Relaxed structures: Imma SiB3(100) on Fm-3m PbSe(100)

1 cell of SiB3(100) on 4 of PbSe(100), with [001] along [001]; the film is strained by −0.9% and −2.0% in the plane and +0.6% along its normal. The learned potential PET-MAD placed the film on the substrate, for up to three pairs of terminations. DFT then relaxed up to 6 Å on each side of the interface, with the rest of the substrate held and the rest of the film rigid, and the same atoms of each slab alone.

The interface (144 B, 32 Pb, 32 Se and 48 Si atoms), relaxed in r2SCAN+rVV10:
256
Lattice="4.3452 4.3452 0 -8.6904 8.6904 0 0 0 61.44" pbc="T T F"
Pb 2.167 2.171 6.587
Se -0.003 4.338 6.566
Pb -2.178 6.516 6.587
Pb 2.167 6.516 6.587
Se -4.348 8.683 6.566
Se -0.003 8.683 6.566
Pb -2.178 10.861 6.587
Se -4.348 13.028 6.566
Se 2.168 2.169 9.472
Pb -0.004 4.345 9.464
Pb 4.342 4.345 9.464
Se -2.177 6.514 9.472
Se 2.168 6.514 9.472
Pb -4.349 8.69 9.464
Pb -0.003 8.69 9.464
Se -2.177 10.859 9.472
Se 0 0 12.673
Pb -2.173 2.173 12.673
Pb 2.173 2.173 12.673
Se -4.345 4.345 12.673
Se 0 4.345 12.673
Pb -6.518 6.518 12.673
Pb -2.173 6.518 12.673
Se -4.345 8.69 12.673
Pb 0 0 15.746
Se -2.173 2.173 15.746
Se 2.173 2.173 15.746
Pb -4.345 4.345 15.746
Pb 0 4.345 15.746
Se -6.518 6.518 15.746
Se -2.173 6.518 15.746
Pb -4.345 8.69 15.746
Se 0 0 18.818
Pb -2.173 2.173 18.818
Pb 2.173 2.173 18.818
Se -4.345 4.345 18.818
Se 0 4.345 18.818
Pb -6.518 6.518 18.818
Pb -2.173 6.518 18.818
Se -4.345 8.69 18.818
Pb 0 0 21.891
Se -2.173 2.173 21.891
Se 2.173 2.173 21.891
Pb -4.345 4.345 21.891
Pb 0 4.345 21.891
Se -6.518 6.518 21.891
Se -2.173 6.518 21.891
Pb -4.345 8.69 21.891
Pb 2.168 2.177 24.827
Pb -2.177 6.524 24.829
Se -0.029 8.591 24.833
Se -4.375 12.937 24.833
Pb -2.172 2.291 24.94
Se 0.009 4.288 24.867
Pb -6.518 6.638 24.941
Se -4.335 8.634 24.867
Pb 2.147 3.333 27.985
Pb -2.184 7.704 27.985
Pb -2.144 3.662 28.219
Se -4.424 5.774 28.249
Pb -6.497 8.013 28.218
Se -0.097 1.409 28.262
Se -0.115 5.706 28.649
Se -4.453 10.043 28.649
Si 3.232 4.736 30.066
Si -1.081 9.114 30.063
B -2.64 3.191 30.541
B 0.443 6.301 30.533
B -6.998 7.55 30.539
B -3.891 10.635 30.533
B 2.063 5.909 31.097
B 0.089 7.928 31.09
B -2.263 10.274 31.094
B -4.275 12.255 31.093
Si -2.479 6.139 31.95
Si -4.05 7.71 31.947
B -1.626 2.925 31.965
Si 0.285 3.356 31.951
B -2.875 4.204 31.962
B 0.68 5.289 31.969
B -0.569 6.567 31.968
B -5.984 7.311 31.96
B -7.259 8.562 31.965
B -3.625 9.621 31.969
Si -6.832 10.475 31.952
B -4.901 10.873 31.967
B 2.053 5.93 32.906
B 0.095 7.91 32.904
B -2.281 10.283 32.903
B -4.257 12.246 32.906
B -2.569 3.254 33.435
B 0.378 6.246 33.432
B -6.934 7.619 33.435
B -3.944 10.568 33.433
Si 2.97 4.468 33.943
Si -0.811 9.379 33.939
Si 1.336 2.834 34.226
Si -3.52 6.668 34.227
B -1.758 4.062 34.72
B -0.433 5.437 34.72
B -6.128 8.432 34.721
B -4.752 9.755 34.721
B -0.088 3.771 35.272
B -2.099 5.733 35.274
B -4.453 8.091 35.272
B -6.421 10.099 35.273
B -1.415 3.137 36.192
B -2.695 4.359 36.19
B 0.51 5.144 36.189
Si 2.438 5.601 36.187
B -0.768 6.366 36.189
B -5.826 7.505 36.192
Si -0.273 8.244 36.193
B -7.067 8.777 36.191
B -3.81 9.417 36.189
Si -1.929 9.928 36.186
B -5.047 10.685 36.19
Si -4.6 12.607 36.191
B -0.096 3.781 37.115
B -2.09 5.723 37.117
B -4.459 8.101 37.115
B -6.416 10.093 37.12
B -1.754 4.059 37.661
B -0.429 5.447 37.659
B -6.128 8.437 37.66
B -4.743 9.756 37.659
Si 1.351 2.857 38.147
Si -3.535 6.653 38.149
Si 2.98 4.479 38.434
Si -0.82 9.377 38.435
B -2.571 3.237 38.923
B 0.388 6.263 38.926
B -6.948 7.618 38.922
B -3.928 10.574 38.925
B 2.059 5.926 39.469
B 0.102 7.921 39.465
B -2.269 10.295 39.469
B -4.263 12.242 39.465
B -1.637 2.899 40.392
Si 0.243 3.41 40.389
B -2.875 4.167 40.393
B 0.691 5.333 40.394
Si -2.427 6.089 40.394
B -0.549 6.605 40.394
B -6.008 7.317 40.392
Si -4.08 7.773 40.389
B -7.286 8.538 40.392
B -3.587 9.655 40.394
Si -6.791 10.417 40.395
B -4.868 10.877 40.393
B 2.059 5.928 41.317
B 0.102 7.92 41.322
B -2.269 10.299 41.317
B -4.262 12.241 41.32
B -2.57 3.238 41.861
B 0.389 6.264 41.863
B -6.947 7.62 41.862
B -3.927 10.577 41.863
Si 2.983 4.48 42.352
Si -0.822 9.375 42.35
Si 1.352 2.859 42.637
Si -3.538 6.652 42.637
B -1.755 4.056 43.127
B -0.43 5.445 43.125
B -6.13 8.436 43.129
B -4.744 9.755 43.126
B -0.096 3.777 43.671
B -2.09 5.724 43.667
B -4.458 8.098 43.672
B -6.416 10.094 43.668
B -1.415 3.137 44.597
B -2.695 4.359 44.595
B 0.51 5.144 44.594
Si 2.438 5.601 44.592
B -0.768 6.366 44.594
B -5.826 7.505 44.597
Si -0.273 8.244 44.598
B -7.067 8.777 44.597
B -3.81 9.417 44.594
Si -1.929 9.928 44.591
B -5.047 10.685 44.595
Si -4.6 12.607 44.596
B -0.096 3.781 45.52
B -2.09 5.723 45.522
B -4.459 8.101 45.52
B -6.416 10.093 45.525
B -1.754 4.059 46.066
B -0.429 5.447 46.064
B -6.128 8.437 46.065
B -4.743 9.756 46.064
Si 1.351 2.857 46.553
Si -3.535 6.653 46.554
Si 2.98 4.479 46.84
Si -0.82 9.377 46.84
B -2.571 3.237 47.329
B 0.388 6.263 47.332
B -6.948 7.618 47.328
B -3.928 10.574 47.33
B 2.059 5.926 47.875
B 0.102 7.921 47.87
B -2.269 10.295 47.874
B -4.263 12.242 47.87
B -1.637 2.899 48.797
Si 0.243 3.41 48.794
B -2.875 4.167 48.798
B 0.691 5.333 48.799
Si -2.427 6.089 48.799
B -0.549 6.605 48.799
B -6.008 7.317 48.797
Si -4.08 7.773 48.794
B -7.286 8.538 48.797
B -3.587 9.655 48.799
Si -6.791 10.417 48.801
B -4.868 10.877 48.798
B 2.055 5.927 49.712
B 0.108 7.921 49.714
B -2.266 10.298 49.711
B -4.263 12.241 49.712
B -2.565 3.236 50.264
B 0.382 6.265 50.266
B -6.951 7.621 50.264
B -3.924 10.573 50.265
Si 2.982 4.48 50.721
Si -0.819 9.371 50.721
Si 1.357 2.856 50.988
Si -3.54 6.65 50.988
B -1.733 4.046 51.541
B -0.451 5.455 51.54
B -6.142 8.454 51.541
B -4.732 9.737 51.539
B -0.069 3.783 52.06
B -2.117 5.718 52.06
B -4.471 8.074 52.062
B -6.405 10.119 52.059
B -1.363 3.055 53.002
B -2.708 4.302 52.984
B 0.523 5.199 52.983
Si 2.452 5.53 52.992
B -0.821 6.443 53.006
B -5.884 7.478 52.983
Si -0.289 8.313 52.998
B -7.13 8.823 53.006
B -3.745 9.368 53.005
Si -1.872 9.895 52.992
B -4.99 10.712 52.983
Si -4.655 12.638 52.992
B 0.012 3.781 53.892
B -2.193 5.717 53.896
B -4.469 7.995 53.894
B -6.405 10.198 53.895
B -1.608 4.143 54.283
B -0.571 5.354 54.284
B -6.039 8.576 54.282
B -4.832 9.617 54.284
Si 1.666 3.163 54.871
Si -3.856 6.335 54.862

The strained slab of Imma SiB3(100) alone (144 B and 48 Si atoms), relaxed in r2SCAN+rVV10:
192
Lattice="4.3452 4.3452 0 -8.6904 8.6904 0 0 0 38.4" pbc="T T F"
Si 2.711 4.189 6.72
Si -4.907 5.261 6.717
B -2.671 3.077 7.369
B 0.474 6.373 7.367
B -7.09 7.498 7.369
B -3.795 10.642 7.368
B 2.067 5.813 7.785
B 0.081 7.982 7.785
B -2.185 10.25 7.786
B -4.355 12.236 7.786
B -1.593 2.842 8.678
Si 0.294 3.342 8.674
B -2.837 4.17 8.683
B 0.64 5.28 8.682
Si -2.491 6.109 8.674
B -0.604 6.608 8.678
B -5.998 7.332 8.684
Si -4.06 7.678 8.674
B -7.326 8.576 8.679
B -3.56 9.565 8.678
Si -6.826 10.463 8.672
B -4.888 10.809 8.682
B 2.053 5.882 9.634
B 0.095 7.913 9.634
B -2.255 10.263 9.634
B -4.287 12.222 9.634
B -2.577 3.2 10.143
B 0.38 6.249 10.142
B -6.968 7.592 10.144
B -3.92 10.549 10.143
Si 2.958 4.436 10.68
Si -0.809 9.359 10.68
Si 1.332 2.811 10.943
Si -3.529 6.64 10.943
B -1.76 4.036 11.426
B -0.438 5.415 11.425
B -6.136 8.411 11.427
B -4.753 9.73 11.425
B -0.096 3.748 11.977
B -2.101 5.705 11.978
B -4.462 8.069 11.976
B -6.426 10.072 11.977
B -1.421 3.111 12.899
B -2.701 4.334 12.898
B 0.504 5.119 12.897
Si 2.432 5.575 12.894
B -0.774 6.34 12.897
B -5.832 7.48 12.899
Si -0.279 8.219 12.9
B -7.073 8.752 12.899
B -3.816 9.391 12.897
Si -1.935 9.903 12.893
B -5.053 10.659 12.898
Si -4.605 12.581 12.898
B -0.102 3.756 13.822
B -2.096 5.698 13.825
B -4.465 8.075 13.822
B -6.422 10.067 13.827
B -1.76 4.034 14.368
B -0.435 5.422 14.366
B -6.134 8.412 14.367
B -4.749 9.73 14.366
Si 1.345 2.832 14.855
Si -3.541 6.627 14.856
Si 2.974 4.454 15.142
Si -0.826 9.351 15.142
B -2.577 3.212 15.631
B 0.382 6.238 15.634
B -6.954 7.592 15.63
B -3.934 10.549 15.632
B 2.053 5.9 16.177
B 0.096 7.896 16.173
B -2.275 10.269 16.176
B -4.269 12.216 16.172
B -1.643 2.873 17.099
Si 0.238 3.385 17.096
B -2.88 4.142 17.1
B 0.685 5.307 17.102
Si -2.433 6.063 17.101
B -0.555 6.579 17.101
B -6.013 7.292 17.099
Si -4.085 7.748 17.097
B -7.292 8.513 17.099
B -3.593 9.629 17.102
Si -6.797 10.392 17.103
B -4.874 10.852 17.1
B 2.053 5.903 18.025
B 0.096 7.895 18.029
B -2.275 10.274 18.025
B -4.268 12.216 18.027
B -2.576 3.213 18.569
B 0.384 6.239 18.57
B -6.953 7.594 18.569
B -3.933 10.552 18.57
Si 2.977 4.455 19.059
Si -0.828 9.35 19.057
Si 1.346 2.833 19.345
Si -3.544 6.626 19.344
B -1.761 4.031 19.835
B -0.436 5.42 19.832
B -6.136 8.41 19.836
B -4.75 9.73 19.833
B -0.102 3.752 20.379
B -2.096 5.699 20.375
B -4.464 8.073 20.379
B -6.422 10.068 20.375
B -1.421 3.111 21.304
B -2.701 4.334 21.303
B 0.504 5.119 21.302
Si 2.432 5.575 21.299
B -0.774 6.34 21.302
B -5.832 7.48 21.304
Si -0.279 8.219 21.305
B -7.073 8.752 21.304
B -3.816 9.391 21.302
Si -1.935 9.903 21.299
B -5.053 10.659 21.303
Si -4.605 12.581 21.303
B -0.102 3.756 22.227
B -2.096 5.698 22.23
B -4.465 8.075 22.227
B -6.422 10.067 22.232
B -1.76 4.034 22.773
B -0.435 5.422 22.771
B -6.134 8.412 22.773
B -4.749 9.73 22.771
Si 1.345 2.832 23.26
Si -3.541 6.627 23.262
Si 2.974 4.454 23.547
Si -0.826 9.351 23.547
B -2.577 3.212 24.036
B 0.382 6.238 24.039
B -6.954 7.592 24.035
B -3.934 10.549 24.038
B 2.053 5.9 24.582
B 0.096 7.896 24.578
B -2.275 10.269 24.581
B -4.269 12.216 24.577
B -1.643 2.873 25.505
Si 0.238 3.385 25.501
B -2.88 4.142 25.505
B 0.685 5.307 25.507
Si -2.433 6.063 25.506
B -0.555 6.579 25.507
B -6.013 7.292 25.504
Si -4.085 7.748 25.502
B -7.292 8.513 25.505
B -3.593 9.629 25.507
Si -6.797 10.392 25.508
B -4.874 10.852 25.505
B 2.049 5.902 26.419
B 0.102 7.896 26.421
B -2.272 10.273 26.419
B -4.269 12.216 26.419
B -2.571 3.21 26.972
B 0.376 6.24 26.973
B -6.957 7.595 26.971
B -3.93 10.547 26.973
Si 2.976 4.454 27.428
Si -0.825 9.345 27.429
Si 1.351 2.831 27.696
Si -3.546 6.625 27.695
B -1.739 4.02 28.248
B -0.457 5.43 28.247
B -6.148 8.428 28.249
B -4.738 9.711 28.247
B -0.075 3.758 28.767
B -2.123 5.693 28.768
B -4.477 8.049 28.769
B -6.411 10.094 28.767
B -1.369 3.03 29.709
B -2.714 4.276 29.691
B 0.518 5.173 29.69
Si 2.446 5.504 29.699
B -0.827 6.418 29.714
B -5.89 7.452 29.69
Si -0.295 8.288 29.706
B -7.136 8.798 29.713
B -3.751 9.343 29.713
Si -1.878 9.87 29.699
B -4.996 10.687 29.691
Si -4.661 12.613 29.7
B 0.006 3.755 30.6
B -2.199 5.691 30.604
B -4.475 7.97 30.602
B -6.411 10.172 30.602
B -1.614 4.117 30.99
B -0.577 5.329 30.992
B -6.044 8.551 30.99
B -4.838 9.591 30.992
Si 1.66 3.137 31.579
Si -3.862 6.309 31.569

The interface (144 B, 32 Pb, 32 Se and 48 Si atoms), relaxed in r2SCAN+rVV10:
256
Lattice="4.3452 4.3452 0 -8.6904 8.6904 0 0 0 64" pbc="T T F"
Pb 2.167 2.171 7.642
Se -0.003 4.338 7.622
Pb -2.178 6.516 7.642
Pb 2.167 6.516 7.642
Se -4.348 8.683 7.622
Se -0.003 8.683 7.622
Pb -2.178 10.861 7.642
Se -4.348 13.028 7.622
Se 2.168 2.169 10.527
Pb -0.004 4.345 10.52
Pb 4.342 4.345 10.52
Se -2.177 6.514 10.527
Se 2.168 6.514 10.527
Pb -4.349 8.69 10.52
Pb -0.003 8.69 10.52
Se -2.177 10.859 10.527
Se 0 0 13.729
Pb -2.173 2.173 13.729
Pb 2.173 2.173 13.729
Se -4.345 4.345 13.729
Se 0 4.345 13.729
Pb -6.518 6.518 13.729
Pb -2.173 6.518 13.729
Se -4.345 8.69 13.729
Pb 0 0 16.801
Se -2.173 2.173 16.801
Se 2.173 2.173 16.801
Pb -4.345 4.345 16.801
Pb 0 4.345 16.801
Se -6.518 6.518 16.801
Se -2.173 6.518 16.801
Pb -4.345 8.69 16.801
Se 0 0 19.873
Pb -2.173 2.173 19.873
Pb 2.173 2.173 19.873
Se -4.345 4.345 19.873
Se 0 4.345 19.873
Pb -6.518 6.518 19.873
Pb -2.173 6.518 19.873
Se -4.345 8.69 19.873
Pb 0 0 22.946
Se -2.173 2.173 22.946
Se 2.173 2.173 22.946
Pb -4.345 4.345 22.946
Pb 0 4.345 22.946
Se -6.518 6.518 22.946
Se -2.173 6.518 22.946
Pb -4.345 8.69 22.946
Pb -2.261 2.364 25.828
Pb 2.107 2.141 25.869
Se 0 4.38 25.917
Se -4.358 8.722 25.918
Se -0.048 8.669 25.895
Pb -2.237 10.858 25.925
Pb -2.315 6.521 26.007
Se -4.355 12.976 26.004
Pb 2.703 4.935 28.609
Se -3.753 6.105 28.848
Se 1.465 2.517 28.959
Pb -1.893 3.964 29.408
Pb -6.095 8.027 29.442
Se 0.214 6.462 29.929
Se -3.455 10.074 29.931
Pb -2.399 7.541 30.607
Si -0.357 0.684 31.063
Si 1.234 2.392 31.26
B -1.353 4.374 31.754
B -0.058 5.569 31.752
B -5.521 8.518 31.78
B -4.313 9.804 31.766
B 0.314 3.901 32.222
B -5.972 10.182 32.259
B -1.614 5.891 32.437
B -3.999 8.243 32.45
Si 2.854 5.738 33
B 0.98 5.25 33.147
Si -4.127 12.703 33.082
B -1.079 3.313 33.154
B -2.314 4.581 33.236
B -0.253 6.545 33.225
Si 0.145 8.462 33.212
B -6.557 8.787 33.191
B -3.329 9.598 33.237
Si -1.415 10.005 33.22
B -4.616 10.832 33.176
B -5.3 7.545 33.256
B 0.326 3.905 34.051
B -5.958 10.185 34.081
B -1.626 5.897 34.189
B -3.974 8.225 34.201
B -1.333 4.216 34.665
B 0.068 5.548 34.656
B -5.647 8.527 34.688
B -4.317 9.919 34.675
Si 1.234 2.415 35.082
Si -2.504 7.355 35.23
Si -0.397 0.781 35.384
Si -0.881 8.985 35.474
B -2.143 3.392 35.941
B 0.878 6.363 35.94
B -6.475 7.717 35.949
B -3.502 10.743 35.946
B 2.543 6.067 36.478
B 0.534 8.031 36.495
B -1.831 10.4 36.499
B -3.803 12.408 36.48
B -1.212 3.101 37.41
Si 0.716 3.557 37.407
B -2.49 4.322 37.41
B 1.209 5.438 37.413
Si -1.995 6.201 37.414
B -0.072 6.661 37.411
B -5.531 7.373 37.41
Si -3.651 7.884 37.407
B -6.769 8.641 37.411
B -3.203 9.807 37.412
Si -6.321 10.563 37.412
B -4.443 11.079 37.412
B 2.527 6.083 38.336
B 0.534 8.025 38.338
B -1.835 10.402 38.336
B -3.792 12.394 38.34
B -2.151 3.403 38.88
B 0.869 6.361 38.882
B -6.465 7.712 38.88
B -3.505 10.739 38.881
Si -0.371 0.814 39.368
Si -0.911 8.954 39.37
Si 1.258 2.436 39.655
Si -2.542 7.333 39.656
B -1.334 4.219 40.147
B 0.052 5.539 40.144
B -5.649 8.53 40.146
B -4.324 9.919 40.143
B 0.338 3.882 40.69
B -1.62 5.877 40.686
B -3.99 8.251 40.69
B -5.985 10.198 40.686
B -1.03 3.289 41.615
B -2.271 4.561 41.615
B 0.986 5.2 41.613
Si 2.867 5.712 41.609
B -0.251 6.469 41.614
B -5.309 7.611 41.615
Si 0.196 8.39 41.614
B -6.59 8.834 41.614
B -3.384 9.619 41.613
Si -1.456 10.075 41.61
B -4.663 10.84 41.613
Si -4.168 12.719 41.616
B 0.337 3.885 42.538
B -1.62 5.877 42.543
B -3.991 8.256 42.538
B -5.984 10.197 42.541
B -1.332 4.221 43.084
B 0.053 5.54 43.082
B -5.649 8.534 43.084
B -4.324 9.921 43.083
Si 1.261 2.436 43.572
Si -2.544 7.332 43.571
Si -0.369 0.815 43.858
Si -0.914 8.953 43.858
B -2.152 3.401 44.346
B 0.868 6.358 44.349
B -6.466 7.711 44.347
B -3.507 10.737 44.35
B 2.527 6.079 44.892
B 0.533 8.026 44.888
B -1.835 10.4 44.893
B -3.793 12.395 44.889
B -1.212 3.101 45.815
Si 0.716 3.557 45.813
B -2.49 4.322 45.816
B 1.209 5.438 45.818
Si -1.995 6.201 45.819
B -0.072 6.661 45.816
B -5.531 7.373 45.815
Si -3.651 7.884 45.812
B -6.769 8.641 45.816
B -3.203 9.807 45.818
Si -6.321 10.563 45.817
B -4.443 11.079 45.818
B 2.527 6.083 46.741
B 0.534 8.025 46.743
B -1.835 10.402 46.741
B -3.792 12.394 46.746
B -2.151 3.403 47.285
B 0.869 6.361 47.287
B -6.465 7.712 47.285
B -3.505 10.739 47.286
Si -0.371 0.814 47.773
Si -0.911 8.954 47.775
Si 1.258 2.436 48.061
Si -2.542 7.333 48.061
B 0.052 5.539 48.549
B -4.324 9.919 48.549
B -1.334 4.219 48.553
B -5.649 8.53 48.551
B 0.338 3.882 49.096
B -1.62 5.877 49.091
B -3.99 8.251 49.095
B -5.985 10.198 49.091
B -1.03 3.289 50.02
B -2.271 4.561 50.02
B 0.986 5.2 50.018
Si 2.867 5.712 50.015
B -0.251 6.469 50.019
B -5.309 7.611 50.02
Si 0.196 8.39 50.02
B -6.59 8.834 50.019
B -3.384 9.619 50.018
Si -1.456 10.075 50.015
B -4.663 10.84 50.018
Si -4.168 12.719 50.022
B 0.333 3.886 50.919
B -3.978 8.245 50.949
B -5.983 10.198 50.919
B -1.625 5.888 50.953
B -1.334 4.225 51.489
B 0.051 5.542 51.477
B -5.642 8.534 51.489
B -4.323 9.915 51.476
Si 1.282 2.458 51.914
Si -2.551 7.317 52.05
Si -0.351 0.83 52.146
Si -0.91 8.956 52.295
B 0.895 6.347 52.735
B -3.519 10.759 52.732
B -2.141 3.387 52.76
B -6.477 7.725 52.758
B 2.572 6.037 53.228
B -3.827 12.436 53.218
B 0.547 8.001 53.336
B -1.866 10.414 53.335
B 1.259 5.313 54.141
B -4.553 11.124 54.136
B -1.137 3.045 54.194
Si 0.756 3.46 54.166
B -0.049 6.564 54.206
B -6.821 8.73 54.191
B -3.302 9.816 54.204
Si -6.403 10.621 54.167
B -2.452 4.296 54.273
B -5.569 7.415 54.27
Si -1.961 6.178 54.434
Si -3.681 7.899 54.407
B 2.642 5.945 55.005
B -3.92 12.508 54.996
B 0.532 7.951 55.187
B -1.913 10.398 55.182
B -2.177 3.141 55.525
B 1.077 6.331 55.472
B -6.723 7.691 55.525
B -3.533 10.943 55.467
Si -1.172 8.696 55.949
Si -2.755 7.118 56.463

The strained slab of Imma SiB3(100) alone (144 B and 48 Si atoms), relaxed in r2SCAN+rVV10:
192
Lattice="4.3452 4.3452 0 -8.6904 8.6904 0 0 0 40.32" pbc="T T F"
Si 3.69 4.948 7.352
Si 0.936 2.189 7.949
B -0.221 5.488 8.316
B -4.455 9.722 8.316
B -1.375 4.399 8.358
B -5.544 8.567 8.357
B 0.233 3.876 8.716
B -6.066 10.176 8.713
B -1.683 5.887 8.865
B -4.057 8.26 8.866
Si 2.788 5.731 9.388
Si -4.209 12.729 9.375
B 0.92 5.247 9.609
B -4.696 10.863 9.607
B -1.167 3.288 9.656
B -2.417 4.599 9.707
B -0.326 6.559 9.659
B -5.345 7.526 9.707
Si 0.059 8.467 9.678
B -6.656 8.776 9.655
B -3.385 9.617 9.659
Si -1.477 10.002 9.679
B -6.034 10.198 10.55
B 0.253 3.911 10.552
B -1.714 5.931 10.642
B -4.013 8.229 10.643
B -1.393 4.252 11.125
B -0.016 5.556 11.105
B -5.693 8.552 11.125
B -4.389 9.928 11.105
Si 1.163 2.417 11.556
Si -2.568 7.375 11.704
Si -0.473 0.782 11.806
Si -0.944 9 11.931
B -2.213 3.412 12.391
B 0.814 6.383 12.383
B -6.532 7.73 12.391
B -3.564 10.759 12.384
B 2.485 6.082 12.915
B 0.47 8.05 12.946
B -1.892 10.416 12.945
B -3.866 12.428 12.914
B -1.272 3.118 13.855
Si 0.656 3.575 13.852
B -2.55 4.339 13.855
B 1.149 5.456 13.857
Si -2.055 6.218 13.859
B -0.132 6.678 13.856
B -5.591 7.391 13.855
Si -3.711 7.902 13.852
B -6.829 8.659 13.856
B -3.263 9.825 13.857
Si -6.381 10.581 13.857
B -4.503 11.096 13.857
B 2.467 6.101 14.78
B 0.474 8.042 14.783
B -1.895 10.42 14.781
B -3.852 12.412 14.785
B -2.211 3.421 15.325
B 0.809 6.379 15.326
B -6.525 7.73 15.324
B -3.565 10.756 15.326
Si -0.431 0.831 15.813
Si -0.971 8.972 15.815
Si 1.198 2.453 16.1
Si -2.602 7.351 16.101
B -1.394 4.237 16.592
B -0.008 5.556 16.589
B -5.71 8.548 16.591
B -4.385 9.937 16.588
B 0.277 3.9 17.135
B -1.68 5.895 17.131
B -4.051 8.269 17.135
B -6.045 10.216 17.131
B -1.091 3.307 18.06
B -2.331 4.578 18.06
B 0.926 5.218 18.058
Si 2.807 5.729 18.054
B -0.311 6.486 18.059
B -5.369 7.628 18.06
Si 0.136 8.408 18.059
B -6.65 8.851 18.059
B -3.444 9.636 18.058
Si -1.516 10.092 18.055
B -4.723 10.857 18.058
Si -4.228 12.736 18.061
B 0.277 3.902 18.983
B -1.68 5.894 18.988
B -4.051 8.273 18.983
B -6.044 10.215 18.986
B -1.393 4.238 19.528
B -0.007 5.557 19.527
B -5.709 8.551 19.529
B -4.384 9.939 19.527
Si 1.201 2.454 20.017
Si -2.604 7.349 20.016
Si -0.43 0.833 20.303
Si -0.975 8.971 20.303
B -2.212 3.419 20.791
B 0.808 6.375 20.793
B -6.526 7.729 20.792
B -3.567 10.755 20.795
B 2.467 6.096 21.337
B 0.473 8.043 21.333
B -1.895 10.417 21.338
B -3.853 12.413 21.334
B -1.272 3.118 22.26
Si 0.656 3.575 22.258
B -2.55 4.339 22.26
B 1.149 5.456 22.263
Si -2.055 6.218 22.264
B -0.132 6.678 22.261
B -5.591 7.391 22.26
Si -3.711 7.902 22.257
B -6.829 8.659 22.261
B -3.263 9.825 22.263
Si -6.381 10.581 22.262
B -4.503 11.096 22.262
B 2.467 6.101 23.186
B 0.474 8.042 23.188
B -1.895 10.42 23.186
B -3.852 12.412 23.191
B -2.211 3.421 23.73
B 0.809 6.379 23.732
B -6.525 7.73 23.73
B -3.565 10.756 23.731
Si -0.431 0.831 24.218
Si -0.971 8.972 24.22
Si 1.198 2.453 24.505
Si -2.602 7.351 24.506
B -1.394 4.237 24.997
B -0.008 5.556 24.994
B -5.71 8.548 24.996
B -4.385 9.937 24.994
B 0.277 3.9 25.541
B -1.68 5.895 25.536
B -4.051 8.269 25.54
B -6.045 10.216 25.536
B -1.091 3.307 26.465
B -2.331 4.578 26.465
B 0.926 5.218 26.463
Si 2.807 5.729 26.46
B -0.311 6.486 26.464
B -5.369 7.628 26.465
Si 0.136 8.408 26.465
B -6.65 8.851 26.464
B -3.444 9.636 26.463
Si -1.516 10.092 26.46
B -4.723 10.857 26.463
Si -4.228 12.736 26.467
B 0.273 3.903 27.364
B -1.685 5.906 27.398
B -4.038 8.262 27.394
B -6.043 10.216 27.364
B -1.394 4.243 27.934
B -0.009 5.56 27.922
B -5.702 8.551 27.934
B -4.384 9.933 27.921
Si 1.222 2.476 28.359
Si -2.611 7.335 28.495
Si -0.411 0.848 28.591
Si -0.971 8.974 28.74
B -2.201 3.405 29.204
B 0.835 6.364 29.18
B -6.537 7.742 29.203
B -3.579 10.777 29.177
B 2.512 6.055 29.673
B -3.887 12.453 29.663
B 0.487 8.018 29.781
B -1.926 10.432 29.78
B -1.198 3.062 30.639
Si 0.696 3.478 30.611
B 1.199 5.33 30.586
B -6.881 8.747 30.636
B -3.362 9.833 30.649
Si -6.464 10.638 30.612
B -4.613 11.141 30.581
B -2.512 4.314 30.718
B -0.109 6.582 30.651
B -5.629 7.432 30.715
Si -2.021 6.195 30.879
Si -3.741 7.916 30.852
B 2.582 5.963 31.45
B -3.98 12.526 31.441
B 0.472 7.968 31.631
B -1.973 10.416 31.627
B 1.017 6.348 31.917
B -3.593 10.96 31.911
B -2.237 3.158 31.97
B -6.783 7.708 31.97
Si -1.232 8.713 32.394
Si -2.815 7.135 32.908
